Relaxed surfaces of Ba4Mn2SbTaFO11 (I4mm)

Miller indices refer to the conventional cell with roughly a = 5.7 Å, c = 16.9 Å. A slab's termination, or an adsorbate's site, needn't be the most stable one. Unless it was free, the lattice is the bulk crystal's, which may come from another functional.

A (001) slab (8 Ba, 2 F, 4 Mn, 22 O, 2 Sb and 2 Ta atoms, net moment 1 μB), relaxed in r2SCAN with the first 20 atoms held:
40
Lattice="5.7074 0 0 0 5.7074 0 0 0 30.5244" pbc="T T F"
Mn 2.854 2.854 12.034
Sb 0 0 12.133
O 1.405 1.405 12.169
O 4.303 1.405 12.169
O 1.405 4.303 12.169
O 4.303 4.303 12.169
O 0 0 14.231
Ba 2.854 0 14.211
Ba 0 2.854 14.211
F 2.854 2.854 14.23
Ta 0 0 16.337
O 1.413 1.413 16.294
O 4.295 1.413 16.294
O 1.413 4.295 16.294
O 4.295 4.295 16.294
Mn 2.854 2.854 16.419
O 0 0 18.267
Ba 2.854 0 18.444
Ba 0 2.854 18.444
O 2.854 2.854 18.536
Mn 0 0 8.001
O 1.441 1.441 7.977
O 4.267 1.441 7.977
O 1.441 4.267 7.977
O 4.267 4.267 7.977
Ta 2.854 2.854 8.059
O 2.854 2.854 9.92
Ba 2.854 0 9.964
Ba 0 2.854 9.964
O 0 0 10.145
Mn 0 0 20.352
O 1.444 1.444 20.611
O 4.263 1.444 20.611
Sb 2.854 2.854 20.557
O 1.444 4.263 20.611
O 4.263 4.263 20.611
Ba 2.854 0 22.455
Ba 0 2.854 22.455
O 2.854 2.854 22.582
F 0 0 23.057

A (001) slab (8 Ba, 2 F, 4 Mn, 22 O, 2 Sb and 2 Ta atoms, net moment 0.2 μB), relaxed in r2SCAN with the first 19 atoms held:
40
Lattice="5.7074 0 0 0 5.7074 0 0 0 30.5466" pbc="T T F"
Ba 2.854 0 12.133
Ba 0 2.854 12.133
O 0 0 12.225
Mn 2.854 2.854 14.117
Sb 0 0 14.216
O 1.405 1.405 14.253
O 4.303 1.405 14.253
O 1.405 4.303 14.253
O 4.303 4.303 14.253
O 0 0 16.314
Ba 2.854 0 16.294
Ba 0 2.854 16.294
F 2.854 2.854 16.314
Ta 0 0 18.42
O 1.413 1.413 18.377
O 4.295 1.413 18.377
O 1.413 4.295 18.377
O 4.295 4.295 18.377
Mn 2.854 2.854 18.502
F 0 0 7.425
O 2.854 2.854 7.926
Ba 2.854 0 8.044
Ba 0 2.854 8.044
O 1.443 1.443 9.877
O 4.264 1.443 9.877
Ta 2.854 2.854 9.942
O 1.443 4.264 9.877
O 4.264 4.264 9.877
Mn 0 0 10.146
O 2.854 2.854 11.911
O 0 0 20.336
Ba 2.854 0 20.605
Ba 0 2.854 20.605
O 2.854 2.854 20.554
O 1.434 1.434 22.534
O 4.274 1.434 22.534
Sb 2.854 2.854 22.514
O 1.434 4.274 22.534
O 4.274 4.274 22.534
Mn 0 0 22.585

A (112) slab (12 Ba, 3 F, 6 Mn, 33 O, 3 Sb and 3 Ta atoms, net moment 0.2 μB), relaxed in r2SCAN with the first 26 atoms held:
60
Lattice="8.0715 0 0 0 9.3137 0 0 0 26.7247" pbc="T T F"
Mn 0 0.036 11.492
Sb 4.036 0.125 11.535
O 4.036 4.741 11.537
O 0 4.758 11.501
O 2.049 0.158 11.55
O 6.022 0.158 11.55
F 0 2.015 12.443
O 4.036 2.016 12.443
Ba 2.018 6.688 12.451
Ba 6.054 6.688 12.451
O 2.038 3.875 13.338
O 6.033 3.875 13.338
O 4.036 8.611 13.34
Ta 4.036 3.914 13.356
Mn 0 3.988 13.392
O 0 8.584 13.397
O 4.036 5.653 14.192
Ba 2.018 1.123 14.253
Ba 6.054 1.123 14.253
O 0 5.896 14.309
O 4.036 3.01 15.138
Mn 4.036 7.601 15.129
O 0 2.992 15.174
Sb 0 7.69 15.172
O 1.986 7.723 15.188
O 6.085 7.723 15.188
O 0 6.933 8.141
O 0 4.026 8.893
F 4.036 4.159 8.928
Ba 1.912 8.511 8.965
Ba 6.16 8.511 8.965
Ta 0 5.723 9.57
O 4.036 0.93 9.754
O 2.072 5.89 9.761
O 6 5.89 9.761
O 0 0.826 9.861
Mn 4.036 5.803 9.856
Ba 1.984 2.975 10.442
Ba 6.087 2.975 10.442
O 4.036 7.59 10.57
O 0 7.588 10.777
O 0 0.226 16.012
Ba 2.009 4.819 16.097
Ba 6.063 4.819 16.097
F 4.036 0.274 16.383
O 2.027 2.024 16.986
O 6.044 2.024 16.986
Mn 4.036 2.279 17.005
O 0 6.942 17.03
Ta 0 2.073 17.152
O 4.036 6.83 17.285
O 0 3.864 17.836
O 4.036 4.039 17.822
Ba 1.961 8.575 17.875
Ba 6.11 8.575 17.875
Mn 0 5.618 18.546
O 0 0.922 18.596
O 1.801 5.921 18.797
O 6.27 5.921 18.797
Sb 4.036 5.663 18.905

A (211) slab (20 Ba, 5 F, 10 Mn, 55 O, 5 Sb and 5 Ta atoms, net moment 0.1 μB), relaxed in r2SCAN with the first 35 atoms held:
100
Lattice="9.3137 0 0 4.0674 11.634 0 0 0 28.1058" pbc="T T F"
O 7.723 2.794 11.98
O 5.086 8.626 12.019
Mn 9.804 8.621 12.017
Ba 4.939 3.627 12.322
O 11.712 9.481 12.335
O 2.127 4.466 12.61
Sb 4.193 10.291 12.635
O 8.808 10.293 12.636
Ba 8.688 5.318 12.947
O 6.083 11.143 12.95
Ta 3.914 0.365 13.266
O 8.611 0.35 13.261
O 5.974 6.183 13.301
O 5.653 1.149 13.557
Ba 3.19 7.038 13.583
O 3.01 2.036 13.885
Mn 7.601 2.028 13.881
O 9.691 7.863 13.91
F 9.58 2.92 14.212
Ba 6.94 8.729 14.209
Mn 2.239 3.81 14.541
O 6.835 3.815 14.543
O 4.226 9.616 14.503
Ba 10.755 10.45 14.845
O 4.147 4.67 14.859
O 7.943 11.289 15.134
Sb 5.941 5.479 15.158
O 10.557 5.482 15.159
Ba 1.123 0.507 15.47
O 7.832 6.332 15.473
O 7.723 1.372 15.824
O 5.114 7.173 15.784
Ta 9.73 7.188 15.79
Ba 4.939 2.227 16.107
O 11.47 7.972 16.08
O 9.351 8.934 7.289
Ba 10.308 3.403 8.041
O 7.818 4.4 8.352
O 4.866 10.197 8.393
Ta 9.818 10.293 8.387
O 11.596 10.899 8.464
O 4.531 0.056 8.599
Ba 5.099 5.097 8.699
O 2.036 5.786 8.843
Mn 9.289 0.012 8.876
F 1.751 1.024 8.959
Ba 8.713 6.864 9.112
O 8.623 1.854 9.433
Mn 4.018 1.789 9.553
O 5.916 7.413 9.635
Ba 3.397 8.471 9.708
O 5.846 2.768 9.809
O 2.953 3.489 9.933
O 9.677 9.392 10.016
Sb 7.684 3.483 10.087
Ba 6.777 10.148 10.255
O 9.577 4.296 10.459
Ta 2.149 5.217 10.697
O 6.825 5.169 10.825
O 4.205 11.048 10.824
O 3.917 5.939 11.001
Ba 6.738 0.297 11.178
O 10.554 6.859 11.272
O 3.849 0.994 11.391
Mn 5.894 6.841 11.384
F 7.845 7.762 11.612
Ba 1.143 1.937 11.731
O 2.182 3.132 16.297
Mn 4.074 8.849 16.348
O 8.822 8.855 16.416
Ba 8.702 3.882 16.785
F 5.975 9.641 16.816
O 5.968 4.789 16.98
O 12.682 10.575 17.065
Mn 8.032 10.659 17.053
Ba 3.188 5.519 17.336
O 9.974 11.493 17.3
O 3.009 0.699 17.525
O 9.663 6.397 17.572
Sb 7.701 0.638 17.724
O 9.633 1.49 17.933
O 6.691 2.314 18.337
Ba 7.032 7.339 18.286
Ta 2.158 2.346 18.436
O 4.075 3.09 18.568
Mn 5.825 3.942 18.811
Ba 10.567 9.007 18.758
O 7.992 10.093 18.788
O 10.643 4.03 18.855
F 7.605 4.714 19.162
Ba 5.16 10.795 19.279
Mn 9.913 5.782 19.445
O 4.575 8.252 19.371
O 5.072 5.509 19.497
O 11.704 11.485 19.486
Ba 4.898 0.72 19.735
O 2.346 6.596 19.696
O 2.298 1.462 20.027
O 9.029 7.148 20.029
Sb 4.076 6.819 20.57

A (101) slab (8 Ba, 2 F, 4 Mn, 22 O, 2 Sb and 2 Ta atoms, net moment 0.6 μB), relaxed in r2SCAN with the first 15 atoms held:
40
Lattice="5.7074 0 0 -2.8537 8.8657 0 0 0 25.9134" pbc="T T F"
Ta 2.854 3.193 11.286
O -1.405 7.661 11.275
O 1.405 7.661 11.275
O 2.854 5.021 11.907
Ba 0 5.188 11.965
O 1.441 2.698 12.61
O 4.266 2.698 12.61
Mn 2.854 7.067 12.603
F 0 0.28 13.31
Ba 2.854 0.262 13.304
Mn 0 2.352 14.015
O -1.405 6.728 14.019
O 1.405 6.728 14.019
Ba 2.854 4.27 14.666
O 0 4.357 14.696
F 0 2.9 7.367
Ba 2.854 1.92 7.973
O -1.398 8.689 8.703
O 1.398 8.689 8.703
Mn 0 4.279 8.788
Ba 2.854 6.506 9.17
O 0 6.179 9.295
O 1.506 3.523 9.857
O 4.201 3.523 9.857
Sb 0 8.116 9.907
Ba 0 1.194 10.621
O 2.854 1.206 10.662
O 1.373 1.864 15.205
O 4.335 1.864 15.205
Sb 0 6.277 15.38
O 0 8.265 15.86
Ba 2.854 8.26 16.144
O -1.396 5.858 16.705
O 1.396 5.858 16.705
Ta 2.854 1.252 16.774
Ba 0 3.044 17.345
O 2.854 3.232 17.265
Mn 2.854 5.092 17.667
O 1.418 0.895 17.825
O 4.289 0.895 17.825

A (110) slab (12 Ba, 3 F, 6 Mn, 33 O, 3 Sb and 3 Ta atoms, net moment 1.3 μB), relaxed in r2SCAN with the first 20 atoms held:
60
Lattice="8.0715 0 0 -4.0358 8.3939 0 0 0 25.921" pbc="T T F"
Mn 4.036 0.04 11.936
Sb 0 0.139 11.936
O 1.986 0.175 11.936
O 6.085 0.175 11.936
O 0 2.237 11.936
F 4.036 2.236 11.936
O -1.998 4.3 11.936
Ta 0 4.343 11.936
O 1.998 4.3 11.936
Mn 4.036 4.425 11.936
O 0 6.273 11.936
O 4.036 6.542 11.936
O 0 0.175 13.922
O 0 4.3 13.933
O 4.036 0.175 13.985
Ba 2.018 2.217 13.954
Ba 6.054 2.217 13.954
O 4.036 4.3 13.974
Ba -2.018 6.45 13.954
Ba 2.018 6.45 13.954
O 2.074 0.135 7.845
O 5.997 0.135 7.845
Sb 4.036 0.128 7.938
O 4.036 2.23 7.908
F 0 2.416 7.904
O -2.069 4.32 7.899
O 2.069 4.32 7.899
Mn 0 4.485 7.899
O 4.036 6.23 7.922
Mn 4.036 8.307 7.858
Ta 4.036 4.323 8.034
O 0 6.477 7.963
Ba 1.952 2.204 9.769
Ba 6.12 2.204 9.769
Ba -2.003 6.447 9.829
Ba 2.003 6.447 9.829
O 0 0.173 9.947
O 4.036 0.158 9.902
O 4.036 4.269 9.901
O 0 4.303 9.999
Mn 0 0.037 16.004
O 2.045 0.179 16.005
Sb 4.036 0.156 15.983
O 6.026 0.179 16.005
F 0 2.232 15.952
O 4.036 2.234 15.999
O -2.028 4.292 15.974
O 2.028 4.292 15.974
Ta 4.036 4.328 15.972
Mn 0 4.423 15.959
O 4.036 6.271 16.008
O 0 6.548 16.014
O 0 4.327 17.828
Ba -2.025 6.457 17.849
Ba 2.025 6.457 17.849
Ba 1.935 2.211 17.861
Ba 6.137 2.211 17.861
O 4.036 4.262 17.939
O 0 0.141 17.982
O 4.036 0.197 17.977

A (213) slab (20 Ba, 5 F, 10 Mn, 55 O, 5 Sb and 5 Ta atoms, net moment 0.8 μB), relaxed in r2SCAN with the first 40 atoms held:
100
Lattice="9.3137 0 0 1.7488 12.6418 0 0 0 28.2887" pbc="T T F"
Ba 4.939 0.605 11.971
O 5.896 6.915 12.009
O 8.611 11.058 12.243
O 7.723 4.76 12.279
Ta 3.914 11.054 12.258
F 9.58 2.54 12.545
Ba 10.437 8.863 12.536
O 2.127 0.331 12.815
O 2.992 6.666 12.838
Sb 7.69 6.666 12.835
Ba 4.939 4.47 13.132
O 5.653 10.813 13.059
O 7.723 8.564 13.422
Mn 2.239 2.267 13.453
O 6.835 2.265 13.458
Ba 8.688 0.087 13.698
O 9.581 6.405 13.706
O 2.127 4.235 13.987
O 3.01 10.541 13.964
Mn 7.601 10.544 13.955
O 4.147 2.003 14.331
Ba 4.939 8.335 14.293
Ta 2.165 6.142 14.58
O 6.862 6.147 14.565
O 7.723 12.49 14.601
Ba 8.688 3.952 14.859
F 9.58 10.27 14.867
O 2.127 8.061 15.137
O 1.243 1.754 15.16
Sb 5.941 1.755 15.158
O 3.905 5.902 15.381
Ba 4.939 12.201 15.454
O 5.974 3.653 15.744
Mn 2.239 9.997 15.775
O 6.835 9.996 15.78
O 7.832 1.493 16.028
Ba 8.688 7.817 16.02
O 1.261 5.63 16.286
Mn 5.852 5.632 16.278
O 2.127 11.965 16.31
F 5.138 10.781 7.796
O 5.062 3.789 8.398
Ba 6.757 1.703 8.67
Mn 5.824 12.2 8.949
O 10.483 12.274 8.942
Ba 3.111 9.801 9.07
O 2.173 3.538 9.255
O 4.032 1.417 9.458
O 4.833 7.764 9.635
Mn 9.393 7.908 9.563
Ba 6.468 5.524 9.682
O 7.672 11.82 9.685
Ta 3.925 3.379 9.811
O 9.633 9.712 9.865
F 1.921 7.347 9.975
O 8.336 3.263 10.075
Ba 1.129 1.284 10.202
O 4.689 11.465 10.496
Sb 9.499 11.629 10.474
O 4.008 5.227 10.639
Ba 6.608 9.408 10.823
O 5.764 3.038 10.941
O 8.528 7.093 11.018
Mn 4.006 7.166 11.13
O 7.68 0.856 11.189
Ba 1.193 4.868 11.295
O 2.019 11.278 11.421
Mn 7.533 2.837 11.63
O 3.807 9.118 11.691
O 2.998 2.766 11.815
Ba 3.066 3.394 16.522
O 4.135 9.758 16.665
O 5.186 1.279 16.933
O 5.925 7.512 16.875
Ta 0.404 1.231 17.024
O 10.527 9.409 17.349
Ba 8.707 11.655 17.332
F 7.762 5.261 17.408
O 9.629 3.158 17.465
Sb 5.96 9.511 17.53
O 2.175 0.96 17.737
Ba 3.27 7.311 17.796
O 5.03 5.039 18.129
Mn 9.854 5.127 18.147
O 5.914 11.44 18.099
O 7.796 9.11 18.232
Ba 7.018 2.818 18.309
Mn 4.021 0.725 18.485
O 8.688 0.728 18.495
O 9.321 6.953 18.951
O 2.359 4.798 19.083
O 5.084 8.881 19.126
Ta 9.831 8.902 19.065
Ba 3.153 10.998 19.1
O 4.427 2.458 19.437
Ba 6.716 6.909 19.56
Sb 4.098 4.322 19.684
O 2.188 8.618 19.763
O 9.556 10.547 19.791
O 5.166 5.108 20.977

A (114) slab (16 Ba, 4 F, 8 Mn, 44 O, 4 Sb and 4 Ta atoms, net moment 1.6 μB), relaxed in r2SCAN with the first 32 atoms held:
80
Lattice="8.0715 0 0 4.0358 11.645 0 0 0 27.449" pbc="T T F"
O 2.038 3.099 12.249
O 6.033 3.099 12.249
Mn 8.072 8.877 12.205
Ba 2.018 0.199 12.259
Ba 6.054 0.199 12.259
Ta 4.036 3.13 12.279
Mn 8.072 3.19 12.336
Ba 6.054 6.048 12.285
Ba 10.089 6.048 12.285
Sb 4.036 8.948 12.274
O 6.022 8.974 12.299
O 10.121 8.974 12.299
O 4.036 4.522 13.616
O 4.036 1.715 13.689
O 8.072 1.687 13.718
O 4.036 7.597 13.731
O 4.036 10.46 13.728
F 8.072 10.46 13.728
O 8.072 4.716 13.803
O 8.072 7.554 13.776
Mn 4.036 6.079 15.114
O 1.998 0.302 15.158
O 6.074 0.302 15.158
Ta 8.072 0.333 15.188
Mn 4.036 0.392 15.245
Ba 2.018 3.251 15.194
Ba 6.054 3.251 15.194
O 6.085 6.177 15.208
Sb 8.072 6.151 15.183
O 10.058 6.177 15.208
Ba 6.054 9.047 15.168
Ba 10.089 9.047 15.168
O 4.036 1.91 8.119
F 4.036 4.893 8.162
O 8.072 7.451 8.174
O 8.072 10.412 8.217
O 8.072 4.509 8.278
Sb 4.036 0.373 9.194
Ba 2.073 3.259 9.182
Ba 5.999 3.259 9.182
Ta 8.072 6.045 9.317
Ba 6.238 8.982 9.33
Ba 9.905 8.982 9.33
Mn 8.072 0.142 9.478
O 1.976 0.267 9.45
O 6.095 0.267 9.45
Mn 4.036 6.073 9.596
O 5.997 6.09 9.556
O 10.146 6.09 9.556
F 8.072 1.698 10.794
O 4.036 7.525 10.829
O 4.036 1.537 10.902
O 4.036 4.448 10.861
O 8.072 7.434 10.929
O 4.036 10.321 10.87
O 8.072 10.24 10.998
O 8.072 4.524 11.052
O 8.072 1.712 16.588
O 4.036 1.946 16.64
O 8.072 7.64 16.565
O 4.036 10.602 16.602
O 8.072 10.611 16.634
O 8.072 4.857 16.723
F 4.036 7.549 16.747
O 4.036 4.8 17.06
Mn 8.072 3.235 17.928
Ba 6.131 6.219 18.042
Ba 10.012 6.219 18.042
Mn 4.036 9.186 18.001
Sb 4.036 3.164 18.143
O 6.016 9.057 18.067
O 10.127 9.057 18.067
Ba 2.184 0.284 18.15
Ba 5.888 0.284 18.15
O 1.992 3.352 18.218
O 6.079 3.352 18.218
Ta 8.072 9.049 18.27
O 8.072 7.494 19.283
O 4.036 1.801 19.439
O 8.072 10.49 19.387
